Relaxed surfaces of TiGeTe (P4/nmm)

Miller indices refer to the conventional cell with roughly a = 3.7 Å, c = 8.8 Å. A slab's termination, or an adsorbate's site, needn't be the most stable one. Unless it was free, the lattice is the bulk crystal's, which may come from another functional.

A (001) slab with Cl added as an adsorbate (ClGe4Te4Ti4), relaxed in r2SCAN with the first 8 atoms held:
13
Lattice="3.6332 3.6332 0 -3.6332 3.6332 0 0 0 21.2995" pbc="T T F"
Te -0.908 2.725 6.085
Te 2.725 2.725 6.085
Ti 0.908 0.908 7.361
Ti 0.908 4.542 7.361
Ge -0.908 0.908 9.4
Ge -2.725 2.725 9.4
Ge 0.908 2.725 9.4
Ge -0.908 4.542 9.4
Ti -0.908 2.726 11.477
Ti -0.908 6.357 11.492
Te 0.908 0.908 12.609
Te 0.909 4.541 12.609
Cl -0.908 2.723 14.245

A (001) slab with Cl added as an adsorbate (ClGe4Te4Ti4), relaxed in r2SCAN with the first 8 atoms held:
13
Lattice="3.6332 3.6332 0 -3.6332 3.6332 0 0 0 21.2995" pbc="T T F"
Te -0.908 2.725 6.085
Te 2.725 2.725 6.085
Ti 0.908 0.908 7.361
Ti 0.908 4.542 7.361
Ge -0.908 0.908 9.4
Ge -2.725 2.725 9.4
Ge 0.908 2.725 9.4
Ge -0.908 4.542 9.4
Ti -0.909 2.725 11.423
Ti 2.725 2.725 11.423
Te 0.908 0.908 12.53
Te 0.908 4.541 12.805
Cl 0.906 0.906 14.974
